Relaxed structures from a DFT study of interstitial H in amorphous In-Zn oxide (In:Zn = 1:2)

They can include metastable forms and reference structures, such as a clean host or a free molecule. Learned potentials proposed many of the starting structures, and made any amorphous part.

A periodic cell (HIn24O84Zn48, charge +1), relaxed in r2SCAN:
157
Lattice="12.4378 0 0 0 12.4378 0 0 0 12.4378" pbc="T T T"
O 12.416 1.943 0.047
In 12.415 12.202 0.024
Zn 5.293 7.145 0.098
O 2.135 0.201 0.167
In 11.441 8.391 0.233
In 2.203 2.435 0.318
O 10.22 12.147 0.267
O 7.125 0.319 0.352
Zn 8.571 1.484 0.946
O 7.599 9.926 0.94
O 4.491 10.703 0.892
Zn 10.374 5.449 1.124
O 8.591 4.652 1.449
O 9.874 7.414 1.535
Zn 6.333 11.34 1.455
Zn 5.907 3.2 1.606
Zn 2.869 11.641 1.604
O 3.831 3.136 1.656
O 1.719 6.026 1.652
Zn 11.761 2.478 1.802
Zn 1.783 8.033 1.778
O 4.555 7.469 1.922
In 3.758 5.386 2.008
O 12.326 8.472 2.107
Zn 7.393 5.856 2.24
O 12.343 11.93 2.189
O 10.101 1.625 2.312
Zn 4.095 9.326 2.269
Zn 10.326 12.089 2.267
O 11.273 4.326 2.364
O 7.454 2.332 2.464
O 1.214 2.597 2.489
O 5.748 4.933 2.526
In 8.57 8.98 2.519
O 2.228 9.932 2.461
Zn 0.335 10.193 2.991
In 9.19 3.45 3.126
O 2.986 0.394 3.229
Zn 1.003 0.705 3.221
In 0.768 4.825 3.25
Zn 11.086 7.436 3.21
O 7.29 7.484 3.18
O 9.457 10.725 3.229
O 5.977 11.989 3.254
In 3.266 2.573 3.636
Zn 6.5 1.366 3.821
Zn 5.465 7.659 3.758
O 2.838 4.699 3.854
O 4.819 9.506 4.063
Zn 4.26 11.71 4.092
O 12.225 6.399 4.323
O 9.652 8.041 4.297
O 5.25 2.755 4.433
O 8.129 4.894 4.419
Zn 6.074 4.566 4.479
O 11.996 9.723 4.738
O 2.513 7.64 4.83
Zn 8.251 6.89 4.944
O 9.912 2.647 4.979
Zn 6.625 11.19 4.991
O 0.482 0.681 5.051
Zn 9.272 0.853 5.104
O 5.262 6.319 5.121
Zn 0.665 8.115 5.069
O 0.375 3.926 5.221
In 9.812 9.933 5.199
O 7.426 0.576 5.35
Zn 11.796 2.221 5.338
Zn 3.318 5.94 5.338
O 7.652 9.715 5.471
In 3.451 9.354 5.623
O 2.91 2.062 5.738
Zn 12.304 11.405 5.749
O 1.883 10.741 5.881
O 10.292 11.926 5.895
Zn 2.349 0.234 5.996
O 4.69 11.342 5.973
Zn 8.48 3.865 6.081
In 11.855 5.526 6.273
Zn 4.747 2.868 6.363
O 6.448 4.212 6.693
O 3.491 4.645 6.843
O 7.825 7.098 6.842
O 0.086 7.451 6.837
In 1.726 3.442 6.855
Zn 6.083 6.167 6.891
O 10.045 4.831 7.067
Zn 7.309 0.87 7.296
O 12.175 2.315 7.301
O 9.82 9.516 7.343
O 2.838 8.617 7.535
In 7.525 9.323 7.49
O 5.434 1.525 7.64
O 8.481 2.52 7.555
O 12.218 11.507 7.799
Zn 11.307 8.438 7.912
O 0.795 5.078 7.955
O 7.859 11.582 8.012
In 9.989 11.656 8.018
In 4.737 11.927 8.03
O 2.538 12.289 8.009
Zn 8.944 6.123 8.15
In 1.664 10.35 8.053
In 10.435 3.029 8.218
Zn 1.459 7.009 8.155
O 5.489 9.91 8.419
In 0.552 0.889 8.612
In 6.7 3.364 8.642
O 5.324 6.699 8.608
Zn 3.856 5.322 8.665
O 1.954 2.518 8.846
O 10.337 7.129 9.063
O 0.334 9.093 9.128
O 10.469 1.088 9.195
In 4.092 8.358 9.186
O 7.662 8.428 9.44
Zn 3.722 2.073 9.507
O 4.779 3.813 9.459
O 7.849 4.987 9.519
O 2.669 6.653 9.645
H 7.568 11.509 9.554
Zn 0.959 4.045 9.68
Zn 9.545 8.784 9.779
O 7.15 1.722 9.873
O 11.382 3.975 9.899
Zn 6.793 6.678 9.913
O 10.011 10.713 9.932
O 4.427 0.154 10.029
Zn 11.908 10.685 10.068
O 2.819 10.031 10.162
Zn 8.931 1.379 10.27
Zn 6.377 9.715 10.271
Zn 11.177 5.952 10.365
O 0.691 12.248 10.372
O 7.282 11.35 10.524
Zn 2.686 12.004 10.754
Zn 1.253 8.85 10.883
O 5.14 8.495 11.08
In 5.842 1.137 11.376
Zn 11.167 2.835 11.411
Zn 4.677 4.028 11.441
O 0.045 7.021 11.409
O 3.91 2.202 11.505
O 1.592 4.123 11.491
In 8.103 4.385 11.7
O 9.823 5.691 11.735
O 9.617 8.851 11.74
O 9.294 2.565 11.807
In 2.018 6.141 11.809
O 7.022 6.412 11.919
Zn 3.755 9.602 11.936
O 12.428 10.092 11.926
In 8.827 10.878 11.9
O 6.37 3.283 12.143
O 4.06 5.613 12.289
Zn 8.659 7.302 12.258
O 2.414 8.212 12.34

A periodic cell (HIn24O84Zn48, charge +1), relaxed in HSE06:
157
Lattice="12.4378 0 0 0 12.4378 0 0 0 12.4378" pbc="T T T"
O 12.411 1.939 0.031
In 12.427 12.201 0.023
Zn 5.286 7.139 0.091
O 2.135 0.21 0.168
In 11.458 8.384 0.223
In 2.199 2.437 0.306
O 10.245 12.12 0.252
O 7.031 0.391 0.368
Zn 8.516 1.513 0.941
O 7.653 9.963 0.946
O 4.492 10.687 0.903
Zn 10.362 5.449 1.146
Zn 6.339 11.353 1.44
O 8.588 4.645 1.461
O 9.881 7.418 1.537
O 3.814 3.13 1.649
Zn 5.903 3.209 1.603
Zn 2.874 11.641 1.599
O 1.715 6.013 1.654
Zn 11.755 2.482 1.781
Zn 1.77 8.023 1.763
O 4.547 7.46 1.923
In 3.747 5.378 2
O 12.319 8.469 2.094
O 12.35 11.932 2.18
Zn 10.329 12.094 2.249
O 10.079 1.633 2.271
Zn 7.393 5.836 2.286
Zn 4.079 9.312 2.271
O 11.278 4.321 2.372
O 2.219 9.924 2.443
O 7.441 2.349 2.492
O 1.207 2.587 2.488
O 5.73 4.936 2.528
In 8.585 8.989 2.521
Zn 0.33 10.189 2.981
In 9.191 3.433 3.127
O 2.997 0.384 3.24
Zn 1.012 0.701 3.221
O 7.3 7.501 3.172
Zn 11.091 7.452 3.225
O 9.479 10.72 3.231
In 0.762 4.82 3.253
O 6.008 11.978 3.269
In 3.259 2.571 3.627
Zn 5.469 7.661 3.746
Zn 6.494 1.363 3.838
O 2.827 4.693 3.838
O 4.791 9.502 4.069
Zn 4.284 11.671 4.064
O 12.217 6.386 4.329
O 9.648 8.059 4.295
O 5.231 2.754 4.431
O 8.131 4.89 4.41
Zn 6.067 4.559 4.479
O 11.995 9.718 4.735
Zn 8.255 6.899 4.941
O 2.511 7.641 4.858
O 0.476 0.67 5.047
O 9.912 2.629 4.97
Zn 6.623 11.221 5.038
O 5.27 6.322 5.115
Zn 0.66 8.104 5.083
Zn 9.247 0.854 5.166
O 0.381 3.927 5.232
In 9.811 9.94 5.201
Zn 3.329 5.933 5.318
O 7.401 0.606 5.4
Zn 11.806 2.221 5.351
O 7.658 9.744 5.501
In 3.439 9.355 5.626
O 2.891 2.068 5.723
Zn 12.297 11.401 5.753
O 1.877 10.729 5.884
O 10.284 11.92 5.915
Zn 2.352 0.227 5.979
O 4.668 11.346 5.977
Zn 8.492 3.867 6.081
In 11.87 5.512 6.281
Zn 4.737 2.856 6.358
O 6.454 4.213 6.697
O 3.485 4.647 6.836
O 7.837 7.099 6.839
O 0.086 7.429 6.843
In 1.734 3.444 6.854
Zn 6.095 6.175 6.882
O 10.067 4.818 7.067
O 12.173 2.301 7.316
O 9.832 9.515 7.339
Zn 7.285 0.89 7.36
O 2.86 8.642 7.542
In 7.546 9.342 7.501
O 8.481 2.54 7.576
O 5.381 1.518 7.657
O 12.223 11.509 7.808
Zn 11.316 8.432 7.91
O 0.805 5.066 7.955
In 1.665 10.345 8.04
O 7.881 11.596 8.04
In 9.998 11.649 8.031
In 4.714 11.917 8.031
O 2.532 12.273 8.002
Zn 8.961 6.119 8.138
In 10.44 3.014 8.222
Zn 1.459 7.005 8.164
O 5.496 9.931 8.428
In 0.583 0.878 8.596
In 6.705 3.41 8.646
Zn 3.864 5.342 8.649
O 5.325 6.721 8.595
O 1.966 2.508 8.824
O 10.35 7.119 9.061
O 0.352 9.094 9.116
O 10.426 1.086 9.201
In 4.101 8.371 9.186
O 4.789 3.839 9.45
O 7.665 8.446 9.428
Zn 3.76 2.082 9.455
O 7.847 5.008 9.523
O 2.678 6.671 9.643
H 7.621 11.503 9.59
Zn 0.956 4.011 9.679
O 7.094 1.742 9.847
Zn 9.549 8.765 9.772
O 11.381 3.951 9.896
Zn 6.791 6.7 9.91
O 10.04 10.684 9.923
O 4.426 0.149 10.025
Zn 11.935 10.69 10.059
O 2.826 10.036 10.173
Zn 8.87 1.375 10.251
Zn 6.384 9.742 10.262
Zn 11.166 5.935 10.376
O 0.689 12.269 10.369
O 7.348 11.345 10.556
Zn 2.684 12.013 10.748
Zn 1.267 8.854 10.878
O 5.151 8.503 11.069
In 5.805 1.175 11.366
Zn 11.127 2.777 11.385
Zn 4.659 4.036 11.429
O 0.045 7.006 11.417
O 3.893 2.212 11.476
O 1.607 4.125 11.486
In 8.093 4.398 11.707
O 9.82 5.667 11.747
O 9.644 8.82 11.731
O 9.252 2.561 11.782
In 2.014 6.135 11.808
O 7.026 6.426 11.914
Zn 3.761 9.589 11.935
O 12.435 10.089 11.919
In 8.897 10.831 11.888
O 6.36 3.316 12.139
O 4.047 5.615 12.294
Zn 8.677 7.282 12.273
O 2.416 8.195 12.333

A periodic cell (HIn24O84Zn48, charge -1), relaxed in r2SCAN:
157
Lattice="12.4378 0 0 0 12.4378 0 0 0 12.4378" pbc="T T T"
O 12.427 1.954 0.115
In 2.285 2.334 0.084
Zn 4.385 7.633 0.082
O 2.07 0.172 0.227
In 11.397 8.248 0.244
In 12.395 12.186 0.189
O 10.293 12.009 0.45
O 6.497 0.868 0.703
H 7.091 7.36 0.803
O 4.563 10.726 0.886
Zn 8.371 1.526 1.035
O 7.662 10.075 1.129
Zn 10.239 5.502 1.184
Zn 5.872 2.976 1.415
O 8.464 4.671 1.414
Zn 6.354 11.498 1.384
O 3.743 3.002 1.51
O 1.649 5.903 1.634
O 9.918 7.45 1.649
Zn 2.922 11.673 1.629
Zn 1.834 7.96 1.811
Zn 11.738 2.486 1.862
In 3.701 5.295 1.946
Zn 7.138 6.033 1.883
O 4.242 7.511 2.076
O 12.383 8.434 2.105
O 10.016 1.657 2.231
O 5.696 4.837 2.308
Zn 4.071 9.448 2.342
O 11.205 4.359 2.376
O 2.203 9.971 2.397
O 12.283 11.944 2.364
Zn 10.25 12.138 2.439
O 7.4 2.43 2.605
In 8.507 8.898 2.624
O 1.109 2.585 2.711
Zn 0.352 10.159 2.985
In 9.149 3.514 3.102
O 6.125 12.049 3.246
O 3.031 0.357 3.292
In 0.728 4.79 3.276
O 7.19 7.435 3.305
Zn 11.143 7.441 3.261
Zn 1.014 0.677 3.354
O 9.243 10.809 3.415
In 3.206 2.542 3.603
O 2.839 4.687 3.837
Zn 5.354 7.73 3.83
Zn 6.47 1.453 3.951
Zn 4.489 11.681 4.12
Zn 6.068 4.588 4.242
O 4.743 9.593 4.18
O 9.656 7.986 4.348
O 5.171 2.825 4.446
O 12.32 6.446 4.372
O 8.056 4.881 4.453
Zn 7.399 11.311 4.487
O 11.983 9.747 4.75
O 9.94 2.702 4.894
Zn 8.195 6.833 4.946
O 2.586 7.742 5.031
O 5.236 6.242 5.067
O 0.466 0.694 5.194
Zn 0.725 8.184 5.2
O 0.314 3.964 5.261
Zn 3.284 5.956 5.319
In 9.873 9.858 5.292
Zn 11.751 2.245 5.404
O 7.682 9.676 5.35
O 7.331 0.583 5.469
Zn 9.184 1.099 5.609
O 2.831 2.126 5.748
Zn 12.246 11.428 5.842
In 3.515 9.473 5.916
Zn 2.392 0.225 5.981
Zn 8.45 3.86 6.045
O 4.169 11.727 5.987
O 10.183 11.938 5.996
O 1.74 10.717 6.108
In 11.79 5.568 6.288
Zn 4.651 2.967 6.357
O 6.408 4.189 6.778
In 1.635 3.475 6.851
O 3.428 4.679 6.874
Zn 5.994 6.13 6.862
O 7.74 7.096 6.886
O 12.408 7.498 6.897
O 9.979 4.853 6.997
O 8.512 2.292 7.256
In 7.273 9.278 7.295
O 11.934 2.42 7.385
O 9.781 9.489 7.404
Zn 7.091 0.858 7.461
O 2.572 8.604 7.699
O 5.103 9.729 7.682
O 5.099 1.588 7.802
O 12.114 11.531 7.902
O 0.715 5.124 7.98
O 7.665 11.478 7.987
In 4.599 11.883 8.024
Zn 8.866 6.042 8.14
Zn 11.274 8.449 8.077
In 9.869 11.601 8.08
Zn 1.361 7.036 8.242
In 1.525 10.401 8.21
In 10.147 3.105 8.384
O 2.53 12.273 8.439
O 5.254 6.826 8.528
In 0.248 0.977 8.69
In 6.696 3.412 8.668
Zn 3.8 5.43 8.66
O 1.826 2.519 8.771
O 10.191 7.096 9.097
O 10.341 1.067 9.232
Zn 3.708 2.328 9.225
In 3.988 8.449 9.18
O 8.479 4.367 9.304
O 0.277 9.098 9.343
O 7.456 8.961 9.389
O 4.804 3.975 9.505
O 7.121 1.622 9.599
Zn 0.85 4.027 9.647
O 2.618 6.633 9.7
Zn 9.367 8.742 9.737
Zn 7.021 10.886 9.758
O 11.34 3.912 10.02
Zn 6.493 7.383 10.009
O 9.942 10.635 9.982
O 5.233 11.675 10.083
Zn 11.826 10.683 10.201
O 2.819 10.194 10.265
Zn 8.814 0.995 10.425
Zn 11.037 5.891 10.391
O 0.476 12.335 10.473
Zn 2.525 12.255 10.604
O 3.708 1.458 10.977
O 5.107 8.541 10.989
O 6.906 5.942 11.13
Zn 1.413 9.1 11.12
O 7.759 11.969 11.15
In 5.854 1.103 11.198
Zn 5.233 4.747 11.28
O 1.711 4.005 11.368
Zn 4.479 10.382 11.429
Zn 11.081 2.659 11.454
In 8.191 4.243 11.547
O 12.357 6.821 11.485
O 9.506 8.62 11.71
O 9.206 2.383 11.825
O 9.701 5.716 11.778
In 1.881 6.044 11.781
O 6.305 3.258 11.921
O 12.349 10.045 12.041
In 9.03 10.65 12.068
Zn 8.355 7.131 12.233
O 3.981 5.712 12.299
O 2.406 8.056 12.36

A periodic cell (HIn24O84Zn48, charge -1), relaxed in HSE06:
157
Lattice="12.4378 0 0 0 12.4378 0 0 0 12.4378" pbc="T T T"
O 12.427 1.961 0.126
In 2.293 2.336 0.062
Zn 4.367 7.612 0.071
O 2.067 0.191 0.221
In 11.407 8.257 0.239
In 12.406 12.195 0.192
O 10.321 11.984 0.443
O 6.496 0.858 0.684
H 7.104 7.368 0.807
O 4.563 10.721 0.887
Zn 8.353 1.553 1.024
O 7.69 10.087 1.133
Zn 10.226 5.508 1.204
Zn 5.863 3 1.415
O 8.462 4.67 1.429
Zn 6.35 11.493 1.388
O 3.712 3.003 1.509
O 1.642 5.888 1.635
O 9.929 7.46 1.642
Zn 2.926 11.681 1.618
Zn 1.824 7.951 1.796
Zn 11.733 2.489 1.87
In 3.683 5.291 1.94
Zn 7.135 6.029 1.898
O 4.228 7.508 2.072
O 12.381 8.434 2.096
O 9.999 1.655 2.22
O 5.674 4.848 2.306
Zn 4.055 9.441 2.342
O 11.201 4.358 2.386
O 2.198 9.975 2.378
O 12.293 11.95 2.361
Zn 10.259 12.133 2.426
O 7.388 2.44 2.599
In 8.516 8.897 2.613
O 1.085 2.59 2.765
Zn 0.352 10.159 2.977
In 9.143 3.503 3.103
O 3.033 0.363 3.287
In 0.72 4.786 3.284
O 7.188 7.455 3.299
Zn 11.149 7.456 3.27
O 6.119 12.038 3.254
Zn 1.019 0.673 3.372
O 9.247 10.802 3.416
In 3.192 2.545 3.603
O 2.83 4.686 3.826
Zn 5.348 7.728 3.824
Zn 6.464 1.448 3.938
Zn 4.484 11.675 4.131
Zn 6.063 4.582 4.235
O 4.714 9.583 4.186
O 9.646 8 4.333
O 5.158 2.818 4.434
O 12.307 6.433 4.38
O 8.053 4.875 4.451
Zn 7.424 11.322 4.481
O 11.979 9.74 4.747
O 9.948 2.696 4.884
Zn 8.19 6.84 4.936
O 5.242 6.24 5.064
O 2.581 7.738 5.067
O 0.469 0.689 5.21
Zn 0.717 8.172 5.218
O 0.333 3.972 5.282
Zn 3.294 5.947 5.31
In 9.869 9.855 5.291
Zn 11.767 2.259 5.415
O 7.69 9.694 5.374
O 7.347 0.598 5.452
Zn 9.197 1.1 5.621
O 2.83 2.128 5.746
Zn 12.243 11.423 5.847
In 3.499 9.475 5.919
Zn 2.39 0.224 5.999
Zn 8.467 3.861 6.044
O 4.155 11.708 5.999
O 10.183 11.929 6.003
O 1.731 10.704 6.12
In 11.808 5.555 6.301
Zn 4.657 2.953 6.35
O 6.412 4.178 6.79
In 1.653 3.475 6.855
O 3.433 4.673 6.875
Zn 6.004 6.121 6.858
O 7.739 7.098 6.882
O 12.408 7.477 6.91
O 9.997 4.853 7
O 8.516 2.297 7.261
In 7.268 9.281 7.297
Zn 7.091 0.86 7.441
O 11.921 2.426 7.399
O 9.801 9.489 7.396
O 2.579 8.624 7.713
O 5.109 9.732 7.69
O 5.104 1.558 7.792
O 12.118 11.54 7.911
O 0.735 5.115 7.977
O 7.678 11.487 7.979
In 4.593 11.865 8.03
Zn 8.887 6.05 8.129
Zn 11.284 8.446 8.083
In 9.872 11.586 8.076
Zn 1.375 7.035 8.241
In 1.524 10.408 8.212
In 10.142 3.107 8.388
O 2.542 12.257 8.437
O 5.25 6.831 8.518
In 0.212 0.981 8.691
In 6.706 3.413 8.67
Zn 3.812 5.426 8.66
O 1.821 2.498 8.757
O 10.19 7.106 9.108
O 10.331 1.066 9.219
Zn 3.713 2.32 9.215
In 3.991 8.448 9.174
O 8.477 4.366 9.301
O 0.283 9.117 9.34
O 7.454 8.963 9.378
O 4.816 3.967 9.5
O 7.106 1.637 9.611
Zn 0.844 4.005 9.636
O 2.625 6.632 9.699
Zn 9.359 8.751 9.742
Zn 7.03 10.903 9.744
O 11.337 3.906 10.017
Zn 6.477 7.387 10.003
O 9.948 10.635 9.972
O 5.241 11.68 10.083
Zn 11.828 10.691 10.207
O 2.826 10.206 10.276
Zn 8.806 1.006 10.417
Zn 11.025 5.891 10.404
O 0.467 12.357 10.472
Zn 2.514 12.262 10.589
O 3.716 1.461 10.972
O 5.089 8.532 10.98
O 6.914 5.95 11.127
Zn 1.425 9.115 11.122
O 7.778 11.963 11.143
In 5.851 1.106 11.197
Zn 5.242 4.75 11.277
O 1.709 4.002 11.361
Zn 4.49 10.379 11.425
Zn 11.08 2.661 11.459
In 8.186 4.25 11.544
O 12.35 6.81 11.504
O 9.521 8.635 11.715
O 9.201 2.397 11.815
O 9.696 5.699 11.789
In 1.872 6.033 11.778
O 6.313 3.267 11.93
O 12.359 10.048 12.04
In 9.039 10.657 12.066
Zn 8.378 7.136 12.234
O 3.968 5.693 12.298
O 2.394 8.034 12.349

A periodic cell (HIn24O84Zn48, charge -1), relaxed in r2SCAN:
157
Lattice="12.4378 0 0 0 12.4378 0 0 0 12.4378" pbc="T T T"
O 0.005 1.999 0.032
Zn 4.595 7.458 0.025
In 2.248 2.315 0.142
In 0.019 12.23 0.076
O 2.124 0.174 0.167
In 11.468 8.339 0.268
O 10.343 12.182 0.325
O 6.601 0.828 0.7
O 4.598 10.703 0.903
Zn 8.44 1.599 1.006
O 7.641 10.098 1.034
Zn 10.273 5.482 1.152
Zn 5.895 2.948 1.464
O 3.785 2.983 1.485
O 8.483 4.726 1.478
Zn 6.364 11.515 1.521
Zn 2.893 11.596 1.549
O 1.66 5.909 1.632
O 9.876 7.476 1.553
Zn 11.749 2.504 1.779
Zn 7.02 6.015 1.757
Zn 1.824 7.955 1.76
In 3.707 5.272 1.959
O 4.376 7.427 2.008
O 12.381 8.411 2.135
Zn 4.07 9.339 2.235
O 12.387 11.942 2.237
O 10.067 1.671 2.29
Zn 10.371 12.168 2.338
O 11.202 4.351 2.377
O 5.685 4.788 2.37
O 2.211 9.92 2.372
O 7.449 2.417 2.613
O 1.17 2.603 2.565
In 8.497 8.981 2.582
Zn 0.336 10.17 2.966
In 9.16 3.538 3.145
O 7.198 7.443 3.09
O 9.714 10.574 3.107
O 3.025 0.351 3.182
Zn 11.097 7.444 3.243
Zn 1.038 0.7 3.288
In 0.736 4.774 3.253
O 6.121 12.041 3.384
In 3.247 2.507 3.587
O 2.837 4.64 3.83
Zn 5.392 7.703 3.775
Zn 4.324 11.581 3.947
Zn 6.512 1.433 3.963
O 4.715 9.539 4.097
Zn 6.078 4.565 4.295
O 12.292 6.427 4.331
O 9.615 7.975 4.321
O 5.19 2.794 4.433
O 8.07 4.869 4.502
Zn 8.17 6.809 4.839
O 12.103 9.726 4.776
O 9.842 2.687 5.004
O 2.606 7.674 5.002
O 0.455 0.744 5.076
O 5.269 6.269 5.056
In 9.888 9.898 5.137
O 0.29 3.93 5.215
Zn 0.754 8.125 5.154
Zn 6.647 11.422 5.24
Zn 9.23 0.902 5.294
Zn 11.707 2.209 5.344
Zn 3.314 5.902 5.311
O 7.685 9.841 5.316
O 7.379 0.805 5.643
O 2.893 2.052 5.741
Zn 0.001 11.446 5.741
O 10.319 11.883 5.75
In 3.586 9.353 5.902
O 4.605 11.664 5.88
Zn 8.452 3.901 6.13
O 1.983 10.815 6.098
Zn 2.721 0.197 6.161
In 11.814 5.567 6.259
Zn 4.734 2.903 6.374
In 1.639 3.404 6.795
O 6.333 4.197 6.769
O 3.414 4.63 6.828
O 7.714 7.108 6.778
Zn 5.971 6.134 6.882
O 12.416 7.487 6.866
O 10.001 4.981 7.098
O 11.969 2.368 7.309
In 7.272 9.186 7.251
O 9.78 9.517 7.294
O 5.084 9.466 7.551
Zn 7.288 1.025 7.663
O 8.472 2.803 7.715
O 2.559 8.572 7.693
O 5.165 1.524 7.781
O 12.216 11.6 7.797
O 0.76 5.082 7.907
O 7.052 11.398 7.885
In 10.018 11.541 7.89
Zn 11.302 8.498 8.009
In 4.907 11.739 7.994
H 9.094 0.571 8.05
Zn 8.828 6.21 8.165
Zn 1.36 7.027 8.207
In 1.645 10.441 8.226
In 10.399 3.242 8.366
O 2.833 12.234 8.353
Zn 3.745 5.352 8.627
O 5.281 6.669 8.623
O 1.825 2.465 8.745
In 0.225 1.014 8.761
In 6.671 3.623 8.762
Zn 3.731 2.083 9.08
O 10.221 7.21 9.09
In 4.038 8.334 9.143
O 0.311 9.135 9.275
O 7.484 8.844 9.38
O 4.657 3.852 9.455
Zn 0.956 4.054 9.631
O 7.706 5.284 9.626
O 10.706 1.524 9.702
O 7.122 1.779 9.666
O 2.586 6.577 9.68
Zn 9.397 8.847 9.718
Zn 7.049 10.765 9.772
O 10.011 10.723 9.864
O 11.437 4.143 10.009
Zn 6.587 7.075 10.145
O 2.877 10.139 10.226
Zn 11.87 10.645 10.192
O 5.261 11.583 10.192
Zn 8.885 1.159 10.365
Zn 11.079 6.035 10.391
O 0.653 12.225 10.384
Zn 2.709 12.216 10.583
O 5.165 8.438 10.927
O 3.799 1.487 10.976
O 7.851 12.043 10.962
Zn 1.482 9.066 11.097
In 5.92 1.008 11.2
Zn 11.054 2.685 11.329
O 1.889 4 11.328
Zn 4.607 4.136 11.338
O 12.418 6.924 11.497
Zn 4.532 10.241 11.461
In 8.025 4.451 11.735
O 9.657 8.825 11.692
O 9.137 2.584 11.839
O 9.734 5.744 11.758
In 1.907 6.062 11.781
O 6.231 3.329 11.97
O 0.011 10.076 12.027
In 9.046 10.803 12.057
O 6.946 6.505 12.165
O 3.975 5.609 12.298
Zn 8.63 7.35 12.293
O 2.518 8.045 12.354

A periodic cell (HIn24O84Zn48, charge -1), relaxed in HSE06:
157
Lattice="12.4378 0 0 0 12.4378 0 0 0 12.4378" pbc="T T T"
O 0.004 2.002 0.043
Zn 4.529 7.464 0.017
In 2.248 2.319 0.125
In 0.029 12.234 0.079
O 2.121 0.193 0.167
In 11.477 8.345 0.256
O 10.369 12.146 0.317
O 6.603 0.82 0.678
O 4.601 10.701 0.904
Zn 8.421 1.622 0.996
O 7.668 10.11 1.035
Zn 10.261 5.488 1.179
O 3.755 2.989 1.483
Zn 5.883 2.976 1.466
O 8.478 4.723 1.487
O 9.888 7.485 1.547
Zn 6.368 11.515 1.522
Zn 2.901 11.607 1.54
O 1.647 5.894 1.634
Zn 7.012 6.018 1.742
Zn 11.74 2.505 1.785
Zn 1.819 7.945 1.752
In 3.685 5.271 1.955
O 4.34 7.433 2.01
O 12.379 8.414 2.118
Zn 4.066 9.35 2.249
O 12.395 11.945 2.234
O 10.045 1.665 2.274
Zn 10.38 12.155 2.323
O 11.194 4.346 2.394
O 5.662 4.809 2.36
O 2.212 9.922 2.352
O 7.432 2.427 2.61
O 1.149 2.609 2.608
In 8.515 8.978 2.565
Zn 0.345 10.167 2.957
In 9.152 3.524 3.145
O 7.198 7.46 3.07
O 9.686 10.582 3.125
O 3.03 0.359 3.179
Zn 1.043 0.697 3.299
In 0.726 4.768 3.262
Zn 11.112 7.47 3.259
O 6.118 12.037 3.389
In 3.232 2.515 3.587
O 2.828 4.644 3.821
Zn 5.389 7.7 3.763
Zn 6.504 1.432 3.96
Zn 4.326 11.59 3.96
O 4.7 9.534 4.111
Zn 6.079 4.563 4.276
O 12.286 6.417 4.34
O 9.605 7.988 4.307
O 5.175 2.797 4.422
O 8.072 4.86 4.499
Zn 8.168 6.809 4.826
O 12.1 9.716 4.766
O 9.848 2.673 4.992
O 2.608 7.676 5.044
O 0.448 0.73 5.081
O 5.279 6.267 5.051
In 9.874 9.897 5.139
O 0.305 3.939 5.232
Zn 0.752 8.118 5.173
Zn 6.647 11.426 5.247
Zn 9.233 0.897 5.317
Zn 3.328 5.896 5.302
Zn 11.725 2.217 5.353
O 7.684 9.847 5.355
O 7.379 0.811 5.636
O 2.88 2.055 5.733
Zn 12.433 11.435 5.744
O 10.317 11.87 5.757
In 3.582 9.356 5.912
O 4.593 11.663 5.89
Zn 8.468 3.889 6.129
O 1.982 10.802 6.11
Zn 2.717 0.196 6.175
In 11.829 5.558 6.27
Zn 4.736 2.904 6.368
In 1.653 3.406 6.798
O 6.346 4.186 6.785
O 3.42 4.626 6.83
O 7.718 7.111 6.774
Zn 5.988 6.121 6.876
O 12.42 7.467 6.878
O 10.018 4.975 7.097
O 11.97 2.372 7.319
In 7.249 9.177 7.256
O 9.806 9.516 7.288
O 5.078 9.463 7.549
Zn 7.269 1.027 7.654
O 8.484 2.796 7.725
O 2.568 8.584 7.715
O 5.148 1.52 7.779
O 12.223 11.609 7.806
O 0.777 5.074 7.901
O 7.024 11.409 7.873
In 10.035 11.525 7.886
Zn 11.314 8.491 8.014
In 4.899 11.741 7.996
H 9.108 0.548 8.056
Zn 8.841 6.211 8.158
Zn 1.379 7.022 8.204
In 1.65 10.442 8.227
In 10.403 3.237 8.361
O 2.837 12.216 8.351
Zn 3.763 5.351 8.628
O 5.287 6.677 8.616
O 1.822 2.452 8.736
In 0.214 1.016 8.76
In 6.686 3.624 8.767
Zn 3.738 2.099 9.09
O 10.22 7.214 9.096
In 4.045 8.33 9.14
O 0.319 9.154 9.272
O 7.48 8.853 9.369
O 4.678 3.859 9.464
Zn 0.946 4.039 9.62
O 7.716 5.271 9.624
O 10.709 1.529 9.693
O 7.106 1.783 9.668
O 2.594 6.57 9.681
Zn 9.389 8.851 9.716
Zn 7.06 10.789 9.75
O 10.019 10.716 9.852
O 11.429 4.139 9.993
Zn 6.581 7.074 10.151
O 2.885 10.154 10.239
Zn 11.875 10.655 10.195
O 5.271 11.589 10.193
Zn 8.88 1.167 10.351
Zn 11.071 6.028 10.398
O 0.646 12.245 10.388
Zn 2.698 12.223 10.575
O 5.146 8.429 10.925
O 3.807 1.485 10.976
O 7.872 12.038 10.954
Zn 1.49 9.081 11.092
In 5.92 1.001 11.194
Zn 11.056 2.678 11.321
O 1.859 3.997 11.331
Zn 4.643 4.155 11.344
O 12.41 6.915 11.508
Zn 4.546 10.243 11.456
In 8.037 4.456 11.738
O 9.667 8.834 11.693
O 9.135 2.591 11.827
O 9.743 5.725 11.772
In 1.889 6.048 11.778
O 6.25 3.346 11.984
O 0.019 10.077 12.024
In 9.053 10.803 12.049
O 6.973 6.502 12.149
O 3.953 5.601 12.301
Zn 8.661 7.339 12.287
O 2.493 8.023 12.342
